Relaxed surfaces of Mg2LiCu3 (P63/mmc)

Miller indices refer to the conventional cell with roughly a = 5.0 Å, c = 8.3 Å. A slab's termination, or an adsorbate's site, needn't be the most stable one. Unless it was free, the lattice is the bulk crystal's, which may come from another functional.

A (0001) slab with CO added as an adsorbate (1 C, 12 Cu, 4 Li, 8 Mg and 1 O atoms), relaxed in RPBE with the first 15 atoms held:
26
Lattice="5.1037 0 0 0 8.8398 0 0 0 22.5471" pbc="T T F"
Li 0 8.824 5.715
Mg 2.552 1.571 6.669
Mg 0 5.816 6.723
Cu 0 1.499 7.867
Cu 1.293 8.087 7.862
Cu 3.811 8.087 7.862
Cu 1.265 3.681 8.01
Cu 3.839 3.681 8.01
Cu 2.552 5.898 7.99
Mg 2.552 1.488 9.557
Mg 0 5.877 9.613
Li 0 0 9.95
Li 2.552 4.42 10.097
Mg 2.552 7.383 10.434
Mg 0 2.932 10.491
Cu 1.139 0.741 12.05
Cu 3.639 0.696 11.999
Cu 1.189 5.099 12.021
Cu 4.895 7.395 12.118
Cu 2.396 2.913 12.215
Cu 3.78 5.098 12.632
Mg 4.844 2.658 13.395
Mg 2.29 7.47 13.385
C 0.172 6.049 13.527
Li 1.939 4.599 14.467
O 0.895 6.253 14.601

A (0001) slab with CO added as an adsorbate (1 C, 12 Cu, 4 Li, 8 Mg and 1 O atoms), relaxed in RPBE with the first 15 atoms held:
26
Lattice="5.1037 0 0 0 8.8398 0 0 0 22.5471" pbc="T T F"
Li 0 8.824 5.715
Mg 2.552 1.571 6.669
Mg 0 5.816 6.723
Cu 0 1.499 7.867
Cu 1.293 8.087 7.862
Cu 3.811 8.087 7.862
Cu 1.265 3.681 8.01
Cu 3.839 3.681 8.01
Cu 2.552 5.898 7.99
Mg 2.552 1.488 9.557
Mg 0 5.877 9.613
Li 0 0 9.95
Li 2.552 4.42 10.097
Mg 2.552 7.383 10.434
Mg 0 2.932 10.491
Cu 1.241 0.84 11.968
Cu 3.863 0.84 11.968
Cu 0 7.421 12.016
Cu 1.279 5.286 12.215
Cu 3.824 5.286 12.215
Cu 2.552 3.025 12.518
Mg 0 3.094 13.379
Mg 2.552 7.596 13.395
C 2.552 1.3 13.476
Li 2.552 4.709 14.431
O 2.552 0.638 14.545

A (0001) slab with CO added as an adsorbate (1 C, 12 Cu, 4 Li, 8 Mg and 1 O atoms), relaxed in RPBE with the first 15 atoms held:
26
Lattice="5.1037 0 0 0 8.8398 0 0 0 22.5471" pbc="T T F"
Li 0 8.824 5.715
Mg 2.552 1.571 6.669
Mg 0 5.816 6.723
Cu 0 1.499 7.867
Cu 1.293 8.087 7.862
Cu 3.811 8.087 7.862
Cu 1.265 3.681 8.01
Cu 3.839 3.681 8.01
Cu 2.552 5.898 7.99
Mg 2.552 1.488 9.557
Mg 0 5.877 9.613
Li 0 0 9.95
Li 2.552 4.42 10.097
Mg 2.552 7.383 10.434
Mg 0 2.932 10.491
Cu 3.856 0.828 11.947
Cu 1.297 0.813 11.979
Cu 3.759 5.182 12.076
Cu 2.542 2.948 12.231
Cu 1.158 5.06 12.159
Cu 0.028 7.446 12.268
Mg 5.043 2.814 13.389
Mg 2.749 7.946 13.485
C 1 6.393 13.562
Li 2.375 4.746 14.375
O 1.642 6.546 14.679

A (0001) slab (12 Cu, 4 Li and 8 Mg atoms), relaxed in RPBE with the first 15 atoms held:
24
Lattice="5.1037 0 0 0 8.8398 0 0 0 22.5471" pbc="T T F"
Li 0 8.824 5.715
Mg 2.552 1.571 6.669
Mg 0 5.816 6.723
Cu 0 1.499 7.867
Cu 1.293 8.087 7.862
Cu 3.811 8.087 7.862
Cu 1.265 3.681 8.01
Cu 3.839 3.681 8.01
Cu 2.552 5.898 7.99
Mg 2.552 1.488 9.557
Mg 0 5.877 9.613
Li 0 0 9.95
Li 2.552 4.42 10.097
Mg 2.552 7.383 10.434
Mg 0 2.932 10.491
Cu 1.286 0.744 12.041
Cu 3.818 0.743 12.043
Cu 0.001 7.366 12.067
Cu 2.554 2.921 12.172
Cu 1.261 5.179 12.172
Cu 3.843 5.18 12.171
Mg 2.553 7.441 13.322
Mg 0 2.859 13.372
Li 2.552 4.436 14.321
